Relaxed structures from a DFT study of one Ir atom on free-standing monolayer h-BN with a 21.8° tilt boundary of pentagons and heptagons, with N-N bonds

They can include metastable forms and reference structures, such as a clean host or a free molecule. Learned potentials proposed many of the starting structures, and made any amorphous part.

A slab (B48IrN48, net moment 3 μB), relaxed in r2SCAN+rVV10:
97
Lattice="13.253 0 0 0 19.338 0 0 0 14" pbc="T T F"
N 11.344 17.981 5.115
B 12.259 17.06 5.608
Ir 13.029 18.842 5.808
B 10.217 18.08 6.002
N 11.878 1.003 6.253
N 12.153 15.875 6.351
N 9.578 19.315 6.396
B 10.471 1.111 6.508
N 9.805 16.834 6.589
B 10.752 15.74 6.764
B 12.824 1.854 6.902
N 1.16 18.089 6.884
B 8.23 19.332 6.937
N 9.98 2.358 7.038
B 13.199 15.071 6.973
N 0.993 1.431 7.13
N 1.358 15.461 7.077
B 1.883 16.834 7.073
B 8.469 16.787 7.103
N 7.659 1.349 7.217
N 7.615 17.987 7.151
B 1.645 0.077 7.281
B 8.564 2.51 7.263
B 1.917 2.583 7.322
N 12.35 3.156 7.297
B 10.922 3.417 7.333
N 3.298 16.977 7.348
B 6.255 1.68 7.411
N 3.344 2.419 7.382
N 10.356 14.552 7.44
B 4.278 15.945 7.412
N 5.689 16.296 7.444
B 6.213 17.678 7.385
N 5.742 3.071 7.483
B 4.331 3.441 7.495
N 1.442 3.927 7.492
N 12.75 13.802 7.519
B 2.326 14.407 7.456
N 3.775 14.603 7.498
N 8.013 15.483 7.53
N 5.216 0.725 7.553
B 3.851 1.137 7.584
N 8.085 3.852 7.573
B 0.029 4.209 7.568
B 6.674 4.15 7.642
B 6.608 15.211 7.617
B 3.811 18.261 7.576
N 5.192 18.644 7.558
N 2.977 0.051 7.733
N 10.447 4.727 7.705
N 3.836 4.777 7.682
B 2.399 4.984 7.749
B 11.34 13.514 7.695
B 8.945 14.397 7.703
B 9.018 4.934 7.793
N 1.859 13.098 7.843
B 4.727 13.551 7.807
N 6.191 5.503 7.885
N 12.804 5.527 7.886
B 4.786 5.831 7.932
B 0.44 12.792 7.92
N 6.132 13.867 7.856
B 11.392 5.804 7.951
N 8.534 6.246 8.143
N 1.907 6.282 8.116
N 4.271 12.214 8.094
N 8.483 13.116 8.138
B 0.484 6.577 8.175
B 7.116 6.556 8.176
N 4.306 7.163 8.241
B 2.839 12.099 8.226
N 10.891 12.219 8.156
B 7.064 12.821 8.177
N 10.925 7.141 8.259
N 13.22 11.472 8.342
B 2.879 7.3 8.419
B 9.499 7.273 8.432
B 5.212 8.299 8.426
B 11.828 8.288 8.436
B 5.186 11.093 8.378
B 11.81 11.087 8.359
B 9.47 12.099 8.402
N 6.622 7.908 8.468
N 13.242 7.918 8.48
N 4.645 9.698 8.541
N 6.591 11.473 8.478
N 11.269 9.691 8.556
B 0.968 10.536 8.725
B 0.982 8.88 8.801
B 7.612 8.863 8.815
B 3.205 9.712 8.765
B 9.833 9.692 8.813
B 7.596 10.522 8.823
N 2.363 10.889 8.754
N 2.384 8.535 8.874
N 9.01 8.513 8.879
N 8.998 10.869 8.885

A slab (B48IrN48, net moment 3 μB), relaxed in r2SCAN+rVV10:
97
Lattice="13.253 0 0 0 19.338 0 0 0 14" pbc="T T F"
N 2.935 0.012 5.791
N 9.55 0.012 5.785
B 3.795 1.118 5.928
B 10.415 1.117 5.931
B 3.795 18.241 5.907
B 10.408 18.239 5.892
N 11.784 18.634 5.926
N 5.169 0.725 5.97
N 11.789 0.724 5.966
N 5.168 18.633 5.959
B 8.157 0.01 6.059
N 3.31 16.943 6.129
N 9.923 16.949 6.134
B 1.557 0.047 6.159
N 0.963 1.403 6.191
N 7.592 1.37 6.229
B 6.182 1.693 6.215
B 12.807 1.702 6.195
N 3.303 2.408 6.166
N 9.925 2.403 6.178
B 6.182 17.663 6.198
B 12.768 17.657 6.227
N 0.95 17.983 6.227
N 7.591 17.985 6.211
B 8.5 2.53 6.328
B 1.876 2.55 6.295
B 8.498 16.823 6.299
N 5.689 3.069 6.418
N 12.311 3.075 6.4
B 4.276 3.417 6.445
B 10.9 3.417 6.447
B 4.28 15.938 6.431
B 10.892 15.934 6.42
N 5.691 16.285 6.397
N 12.305 16.276 6.391
B 1.902 16.812 6.38
N 1.405 3.882 6.575
N 8.031 3.864 6.616
B 13.244 4.15 6.642
N 1.405 15.483 6.621
N 8.031 15.489 6.593
B 6.619 4.141 6.67
B 6.62 15.213 6.655
B 13.244 15.209 6.659
N 3.794 4.734 6.766
N 10.419 4.731 6.776
B 2.359 4.942 6.828
B 8.981 14.421 6.833
N 3.795 14.628 6.782
N 10.416 14.622 6.755
B 8.983 4.931 6.853
N 12.775 5.489 6.944
B 2.361 14.42 6.859
N 6.15 5.483 6.963
B 4.745 5.795 7.018
B 11.37 5.796 7.016
B 4.745 13.565 7.028
B 11.369 13.561 7.009
N 6.15 13.874 6.957
N 12.775 13.871 6.951
N 1.878 6.247 7.189
N 8.505 6.239 7.208
B 0.457 6.541 7.236
B 7.083 12.82 7.248
N 1.879 13.115 7.212
N 8.504 13.117 7.197
B 7.084 6.536 7.253
N 4.281 7.133 7.323
N 10.906 7.132 7.324
N 4.28 12.228 7.336
N 10.906 12.225 7.319
B 0.457 12.819 7.252
B 2.853 7.265 7.487
B 9.479 7.262 7.494
N 13.226 7.891 7.542
B 5.19 8.274 7.515
B 11.816 8.274 7.51
B 5.19 11.085 7.519
B 11.816 11.084 7.512
B 2.853 12.095 7.504
B 9.478 12.095 7.488
N 6.6 7.888 7.551
N 11.266 9.679 7.647
N 6.6 11.47 7.55
N 13.226 11.469 7.552
N 4.64 9.68 7.654
N 2.368 8.503 7.937
N 8.995 8.503 7.936
B 0.969 8.849 7.874
B 7.596 8.849 7.876
B 3.2 9.679 7.885
B 9.826 9.679 7.878
B 0.969 10.509 7.881
B 7.596 10.509 7.876
N 2.368 10.855 7.947
N 8.995 10.856 7.935
Ir 1.123 18.343 8.215

A slab (B48IrN48, net moment 3 μB), relaxed in r2SCAN+rVV10:
97
Lattice="13.253 0 0 0 19.338 0 0 0 14" pbc="T T F"
N 2.927 0 5.684
N 5.165 0.717 5.848
B 3.791 1.111 5.798
B 3.789 18.233 5.821
N 9.923 16.907 5.902
B 10.41 18.213 5.851
N 5.162 18.624 5.867
N 11.791 18.595 5.921
N 9.556 19.323 5.938
B 1.538 0.003 5.985
N 3.303 2.405 6.025
B 6.176 1.681 6.129
B 8.495 16.79 6.094
N 3.3 16.941 6.05
B 6.175 17.643 6.061
B 12.825 17.618 6.102
N 0.967 17.966 6.127
N 7.585 17.954 6.062
B 8.145 19.324 6.052
N 7.581 1.348 6.211
N 0.987 1.357 6.164
B 1.881 2.523 6.222
B 10.903 15.898 6.19
N 12.32 16.244 6.2
N 5.684 16.265 6.244
B 1.878 16.807 6.195
N 11.794 0.621 6.331
B 10.39 1.057 6.271
N 9.923 2.363 6.347
N 5.687 3.061 6.313
B 4.275 3.41 6.327
B 4.273 15.924 6.298
B 8.493 2.505 6.36
N 1.406 15.466 6.446
N 8.029 15.454 6.367
B 12.854 1.655 6.495
N 12.315 3.05 6.504
B 10.906 3.388 6.538
N 1.409 3.853 6.544
N 10.421 14.586 6.518
B 6.616 15.187 6.464
B 13.251 15.175 6.467
N 8.027 3.853 6.562
B 6.616 4.134 6.579
B 8.984 14.388 6.605
N 3.794 14.607 6.616
B 13.251 4.131 6.653
N 3.795 4.723 6.668
B 2.36 14.402 6.688
N 10.42 4.719 6.756
B 2.36 4.923 6.76
B 8.983 4.92 6.802
B 11.373 13.53 6.803
N 12.779 13.838 6.755
N 6.15 13.85 6.771
N 6.149 5.478 6.859
N 12.779 5.478 6.903
B 4.744 5.787 6.917
B 4.744 13.543 6.856
B 11.373 5.786 6.969
N 1.879 13.097 7.044
N 8.506 13.091 6.993
N 1.882 6.232 7.118
N 8.504 6.234 7.125
N 10.908 12.203 7.141
B 0.46 12.795 7.082
B 7.085 12.799 7.063
B 0.462 6.533 7.17
B 7.083 6.53 7.156
N 4.281 7.124 7.224
N 10.908 7.126 7.246
N 4.281 12.211 7.177
B 9.48 12.077 7.312
B 2.855 7.255 7.4
B 9.479 7.256 7.41
N 6.6 7.883 7.448
B 5.19 8.265 7.406
B 11.819 8.267 7.419
B 5.191 11.072 7.374
B 11.818 11.069 7.368
N 6.601 11.456 7.392
N 13.228 11.453 7.408
B 2.854 12.081 7.352
N 13.229 7.885 7.458
N 4.641 9.671 7.532
N 11.267 9.671 7.534
B 7.597 10.504 7.742
N 2.372 8.497 7.844
N 8.994 8.501 7.842
B 0.973 8.844 7.782
B 7.596 8.845 7.772
B 3.202 9.673 7.771
B 9.827 9.675 7.764
B 0.972 10.502 7.761
N 2.371 10.85 7.819
N 8.996 10.853 7.797
Ir 11.987 0.798 8.315

A slab (B48IrN48, net moment 3 μB), relaxed in r2SCAN+rVV10:
97
Lattice="13.253 0 0 0 19.338 0 0 0 14" pbc="T T F"
N 2.948 0.001 5.563
B 3.816 1.105 5.711
B 3.812 18.229 5.658
N 5.185 18.618 5.735
N 5.192 0.71 5.764
N 3.318 16.93 5.833
N 9.935 16.931 5.94
B 6.198 17.639 5.941
B 1.56 19.334 5.878
N 3.324 2.392 5.96
N 5.703 16.252 6.045
B 1.895 16.795 5.985
B 8.506 16.787 6.046
N 0.984 17.96 5.985
N 1.004 1.345 6.1
B 6.203 1.662 6.091
B 4.292 15.908 6.065
B 10.918 15.896 6.054
N 12.335 16.24 6.055
B 12.839 17.618 6.059
N 7.603 17.951 6.065
N 11.794 18.592 6.147
B 1.902 2.511 6.152
N 5.709 3.046 6.246
B 0.016 15.158 6.237
B 6.63 15.165 6.238
N 1.424 15.448 6.2
N 8.042 15.432 6.163
B 10.409 18.214 6.202
N 7.599 1.327 6.279
B 4.299 3.398 6.251
N 10.438 14.56 6.263
B 8.175 19.301 6.298
B 8.517 2.481 6.412
B 2.378 14.38 6.423
B 9 14.363 6.357
N 3.811 14.584 6.352
N 11.836 0.612 6.494
B 12.887 1.646 6.476
N 9.937 2.331 6.504
N 12.335 3.031 6.496
B 10.914 3.368 6.529
N 1.428 3.841 6.467
N 8.049 3.845 6.474
B 6.639 4.125 6.481
B 11.39 13.504 6.534
N 6.164 13.823 6.514
N 12.797 13.814 6.486
B 0.019 4.121 6.585
N 3.816 4.714 6.573
N 10.44 4.717 6.629
B 4.76 13.521 6.599
N 9.564 19.263 6.588
B 2.381 4.915 6.664
B 9.002 4.917 6.676
N 6.17 5.474 6.733
N 8.522 13.061 6.724
B 10.433 1.038 6.777
N 12.8 5.472 6.791
B 4.765 5.781 6.8
B 11.393 5.784 6.827
B 0.478 12.774 6.821
B 7.101 12.775 6.81
N 1.897 13.075 6.778
N 4.298 12.193 6.935
N 10.926 12.181 6.882
N 1.902 6.226 7.005
N 8.523 6.238 6.97
B 0.482 6.529 7.044
B 7.103 6.531 7.011
N 4.3 7.12 7.093
N 10.927 7.127 7.081
B 11.837 11.056 7.14
B 2.871 12.068 7.111
B 9.499 12.058 7.063
B 9.499 7.259 7.25
B 11.839 8.265 7.249
B 5.208 11.06 7.161
N 6.619 11.441 7.17
N 13.247 11.44 7.173
B 2.875 7.253 7.274
N 6.62 7.884 7.296
N 13.249 7.884 7.308
B 5.21 8.263 7.253
N 11.286 9.667 7.342
N 4.657 9.667 7.355
B 7.616 10.502 7.548
B 0.992 8.846 7.624
B 7.616 8.846 7.612
B 3.219 9.673 7.599
B 9.847 9.674 7.581
B 0.989 10.501 7.56
N 2.387 10.851 7.613
N 9.016 10.851 7.59
N 2.391 8.499 7.704
N 9.016 8.502 7.687
Ir 12.006 1.054 8.437

A slab (B48IrN48, net moment 3 μB), relaxed in r2SCAN+rVV10:
97
Lattice="13.253 0 0 0 19.338 0 0 0 14" pbc="T T F"
N 2.372 8.482 5.185
N 8.984 8.478 5.242
B 0.973 8.827 5.238
N 2.369 10.832 5.232
N 8.982 10.828 5.224
B 7.588 8.824 5.314
B 3.201 9.657 5.277
B 9.817 9.654 5.276
B 0.971 10.486 5.268
B 7.585 10.484 5.302
N 13.224 7.859 5.524
N 4.64 9.654 5.517
N 11.263 9.655 5.473
B 2.856 7.228 5.588
N 6.596 7.857 5.63
B 5.186 8.243 5.639
B 11.814 8.244 5.587
B 11.811 11.068 5.592
N 13.222 11.449 5.571
N 6.591 11.453 5.615
B 9.469 12.084 5.615
B 9.473 7.232 5.66
B 5.184 11.066 5.658
B 2.85 12.076 5.671
N 1.879 6.197 5.822
B 0.457 6.501 5.779
N 4.28 7.091 5.78
N 10.905 7.098 5.784
N 4.275 12.209 5.847
N 10.9 12.217 5.752
B 7.081 6.504 5.918
B 0.454 12.804 5.853
B 7.073 12.811 5.887
N 1.874 13.1 5.934
N 8.494 13.113 5.89
N 12.774 5.442 6.042
N 8.503 6.207 5.962
B 11.364 13.564 6.011
B 4.745 5.749 6.079
B 11.368 5.753 6.052
B 4.736 13.552 6.148
N 12.769 13.868 6.084
B 2.36 4.885 6.156
N 6.152 5.442 6.19
N 6.142 13.865 6.193
B 8.971 14.432 6.195
N 10.408 14.639 6.211
N 1.405 3.816 6.347
B 13.245 4.102 6.301
N 3.793 4.677 6.276
N 10.417 4.692 6.349
B 8.983 4.902 6.323
B 2.352 14.408 6.297
N 3.786 14.616 6.4
B 13.243 15.207 6.368
B 6.622 4.104 6.509
B 6.605 15.21 6.476
N 1.399 15.473 6.506
N 8.018 15.497 6.461
B 10.891 15.962 6.485
N 12.304 16.288 6.54
N 12.301 3.046 6.572
N 8.041 3.832 6.602
N 0.977 1.342 6.744
B 1.886 2.5 6.684
B 4.271 3.369 6.652
B 10.905 3.387 6.689
B 8.484 16.836 6.718
N 9.915 16.986 6.738
N 5.686 3.034 6.751
B 4.26 15.931 6.764
N 5.678 16.276 6.778
B 12.818 17.634 6.81
B 12.832 1.729 6.886
N 3.292 2.363 6.932
B 8.512 2.507 6.939
B 1.864 16.798 6.858
N 0.956 17.935 6.933
N 7.58 17.989 6.922
N 7.595 1.354 7.037
B 6.168 1.661 7.001
B 6.162 17.656 6.99
N 11.782 18.618 6.974
N 9.957 2.38 7.125
N 3.284 16.927 7.093
B 10.413 18.245 7.074
N 5.143 0.7 7.238
B 8.164 19.333 7.154
B 3.756 1.083 7.296
N 5.144 18.607 7.295
B 1.446 19.319 7.317
N 11.885 0.659 7.383
B 10.434 1.098 7.431
B 3.756 18.222 7.386
N 9.571 19.325 7.441
N 2.893 19.333 7.564
Ir 0.042 0.931 8.816

A slab (B48IrN48, net moment 3 μB), relaxed in r2SCAN+rVV10:
97
Lattice="13.253 0 0 0 19.338 0 0 0 14" pbc="T T F"
N 11.782 18.13 5.235
B 12.661 16.96 5.281
N 0.799 17.347 5.39
N 12.175 15.697 5.732
B 1.821 16.51 5.946
B 10.458 18.114 5.865
N 9.873 16.811 6.048
N 2.842 0.118 6.214
B 10.787 15.657 6.159
N 3.218 16.902 6.209
B 3.668 18.262 6.242
B 1.454 0.451 6.288
B 13.194 14.835 6.3
N 1.37 15.17 6.292
B 3.776 1.197 6.449
N 5.075 18.641 6.432
N 9.731 19.283 6.359
N 5.136 0.743 6.547
N 1.009 1.789 6.482
B 8.481 16.767 6.469
B 6.145 17.674 6.546
N 7.596 17.976 6.515
B 4.217 15.917 6.594
Ir 13.077 18.625 6.618
B 8.275 19.315 6.554
N 3.357 2.534 6.656
B 1.953 2.832 6.706
N 5.639 16.284 6.681
B 10.579 1.05 6.755
N 7.659 1.336 6.828
B 6.219 1.672 6.82
B 12.86 2 6.81
N 10.344 14.477 6.835
B 2.33 14.264 6.869
N 3.759 14.571 6.91
N 7.995 15.458 6.858
N 12 0.879 6.96
N 10.01 2.352 7.002
N 12.345 3.305 7.009
N 12.735 13.655 6.979
B 6.576 15.21 6.968
B 8.568 2.501 7.051
N 5.743 3.075 7.081
B 4.341 3.488 7.057
N 1.459 4.112 7.085
B 8.929 14.369 7.113
B 10.92 3.473 7.192
B 0.038 4.358 7.22
B 11.319 13.442 7.183
B 4.713 13.557 7.332
N 6.117 13.88 7.334
N 8.085 3.853 7.357
B 6.671 4.145 7.387
N 3.847 4.805 7.433
N 1.856 13.033 7.444
N 10.437 4.779 7.536
B 2.418 5.093 7.478
B 0.435 12.725 7.52
B 9.005 4.952 7.627
N 12.803 5.637 7.629
N 6.192 5.499 7.699
B 4.791 5.845 7.747
N 4.263 12.238 7.742
B 7.048 12.846 7.723
N 8.468 13.123 7.656
B 11.384 5.868 7.756
N 10.87 12.205 7.771
N 1.917 6.353 7.947
B 2.839 12.099 7.925
N 8.524 6.264 7.99
B 7.107 6.565 8.003
B 0.49 6.655 7.99
B 9.447 12.117 8.009
N 4.311 7.182 8.081
N 10.913 7.187 8.102
B 5.177 11.128 8.065
B 11.797 11.098 8.083
N 6.581 11.514 8.114
N 13.213 11.466 8.086
B 5.21 8.326 8.227
B 2.889 7.348 8.285
B 9.484 7.307 8.272
N 6.616 7.928 8.267
N 13.243 7.977 8.349
B 11.821 8.334 8.275
N 4.644 9.735 8.311
N 11.25 9.726 8.349
B 7.575 10.57 8.515
B 7.594 8.905 8.587
B 9.809 9.738 8.579
B 3.213 9.757 8.596
B 0.973 10.577 8.559
N 2.373 10.936 8.565
N 8.974 10.92 8.575
N 8.99 8.559 8.688
B 0.992 8.927 8.693
N 2.398 8.579 8.765

A slab (B48IrN48, net moment 3 μB), relaxed in r2SCAN+rVV10:
97
Lattice="13.253 0 0 0 19.338 0 0 0 14" pbc="T T F"
Ir 13.176 0.188 5.034
N 11.734 1.377 5.438
N 0.772 2.066 5.411
B 12.665 2.416 5.737
N 11.955 18.14 5.797
B 10.444 1.223 6.054
B 1.796 2.815 6.119
B 10.55 18.145 6.208
B 1.439 18.877 6.245
N 9.693 19.328 6.204
N 3.228 2.461 6.317
B 3.668 1.102 6.36
N 2.815 19.26 6.398
N 12.209 3.506 6.487
B 12.827 17.238 6.468
N 5.071 0.715 6.568
N 9.905 2.454 6.578
N 0.995 17.567 6.596
B 8.268 19.326 6.604
B 6.148 1.663 6.747
N 1.369 4.085 6.73
B 3.747 18.197 6.73
N 7.598 1.334 6.755
B 4.221 3.425 6.792
B 10.815 3.567 6.834
N 9.998 16.924 6.782
N 5.117 18.625 6.765
B 8.49 2.521 6.877
N 5.647 3.054 6.906
B 13.217 4.407 6.927
N 7.649 17.982 6.868
N 12.336 16.034 7.048
B 1.931 16.578 7.034
B 8.566 16.816 7.027
N 3.329 16.883 7.034
B 6.204 17.683 6.981
B 10.907 15.84 7.136
N 3.769 4.754 7.186
B 2.337 5.023 7.241
N 8 3.829 7.289
B 6.581 4.108 7.282
N 5.729 16.298 7.299
N 1.442 15.311 7.447
N 8.081 15.493 7.438
B 4.323 15.913 7.374
N 10.361 4.763 7.466
B 0.023 15.042 7.485
B 6.665 15.221 7.549
B 8.932 4.909 7.608
N 6.124 5.448 7.626
N 12.751 5.594 7.575
B 4.72 5.775 7.604
N 10.431 14.573 7.624
B 9 14.397 7.72
B 11.334 5.817 7.755
N 1.869 6.262 7.829
B 2.404 14.322 7.823
N 3.834 14.597 7.751
B 11.377 13.505 7.948
N 12.794 13.768 7.922
N 6.186 13.872 7.88
B 7.047 6.486 8.033
B 0.452 6.579 7.968
N 4.269 7.103 8
B 4.783 13.539 7.986
N 8.465 6.191 8.052
N 8.521 13.095 8.118
N 10.878 7.106 8.212
B 2.85 7.239 8.214
B 7.103 12.799 8.152
B 5.179 8.227 8.29
N 4.306 12.197 8.3
N 10.912 12.181 8.293
B 0.48 12.743 8.284
N 1.908 13.049 8.254
B 9.445 7.212 8.379
N 6.58 7.837 8.359
N 13.223 7.876 8.437
B 11.802 8.24 8.435
B 5.205 11.043 8.411
N 6.611 11.438 8.418
B 9.479 12.057 8.424
N 4.647 9.631 8.504
B 11.82 11.036 8.513
B 2.887 12.037 8.527
N 11.253 9.635 8.613
N 13.239 11.406 8.606
B 7.568 8.798 8.729
B 7.587 10.463 8.744
N 2.386 8.434 8.8
N 8.964 8.451 8.831
B 0.986 8.795 8.82
B 3.219 9.614 8.797
B 9.805 9.629 8.803
N 8.982 10.81 8.844
B 0.996 10.448 8.918
N 2.403 10.791 8.966

A slab (B48IrN48, net moment 3 μB), relaxed in r2SCAN+rVV10:
97
Lattice="13.253 0 0 0 19.338 0 0 0 14" pbc="T T F"
Ir 13.174 19.151 5.034
N 0.771 17.271 5.405
N 11.732 17.96 5.435
B 12.662 16.921 5.732
N 11.954 1.197 5.8
B 1.795 16.52 6.111
B 10.442 18.113 6.05
N 9.691 0.007 6.203
B 1.437 0.457 6.248
B 10.548 1.191 6.21
N 3.226 16.874 6.309
N 2.814 0.075 6.397
B 3.667 18.233 6.355
B 12.825 2.096 6.476
N 12.207 15.829 6.479
B 8.266 0.008 6.603
N 0.992 1.764 6.605
N 9.902 16.881 6.571
N 5.07 18.619 6.563
B 3.745 1.137 6.734
N 1.367 15.248 6.72
B 6.146 17.67 6.741
N 5.115 0.709 6.765
N 9.995 2.41 6.786
B 10.813 15.767 6.824
B 4.22 15.909 6.783
N 7.596 18 6.751
N 7.647 1.352 6.87
B 13.215 14.927 6.915
N 5.646 16.28 6.898
B 8.487 16.813 6.871
B 6.202 1.651 6.983
N 3.326 2.449 7.044
B 8.563 2.518 7.031
B 1.928 2.752 7.047
N 12.333 3.297 7.059
B 10.904 3.493 7.144
B 2.334 14.31 7.23
N 3.767 14.579 7.176
N 5.727 3.035 7.305
B 6.579 15.225 7.274
N 7.998 15.505 7.28
B 4.32 3.419 7.383
N 8.079 3.841 7.443
N 1.44 4.019 7.462
B 0.02 4.289 7.498
N 10.358 14.57 7.455
B 6.662 4.113 7.554
N 10.428 4.76 7.632
B 4.718 13.558 7.595
N 12.749 13.738 7.563
N 6.122 13.885 7.617
B 8.93 14.424 7.598
B 8.998 4.937 7.726
B 11.332 13.516 7.744
N 3.831 4.735 7.76
B 2.401 5.009 7.834
N 1.867 13.071 7.817
N 6.183 5.461 7.885
N 12.792 5.564 7.932
B 4.781 5.794 7.992
B 11.375 5.828 7.956
N 4.267 12.23 7.992
B 0.45 12.754 7.957
B 7.045 12.847 8.024
N 8.463 13.142 8.043
N 8.519 6.239 8.124
B 7.1 6.534 8.157
B 2.848 12.095 8.205
N 10.876 12.228 8.204
N 1.906 6.284 8.262
B 0.478 6.59 8.291
N 4.303 7.137 8.304
N 10.909 7.153 8.297
B 5.177 11.107 8.285
B 9.477 7.277 8.428
N 6.608 7.896 8.421
B 5.202 8.291 8.413
B 11.8 11.094 8.429
N 6.577 11.497 8.353
N 13.22 11.458 8.428
B 9.443 12.122 8.371
B 2.885 7.297 8.531
B 11.818 8.298 8.515
N 4.645 9.703 8.502
N 13.237 7.928 8.609
N 11.251 9.7 8.611
B 7.585 8.872 8.745
B 7.566 10.537 8.725
N 8.98 8.525 8.846
B 3.217 9.721 8.794
B 9.803 9.706 8.801
B 0.984 10.54 8.814
N 2.383 10.901 8.793
N 8.962 10.884 8.826
B 0.994 8.887 8.917
N 2.4 8.544 8.966
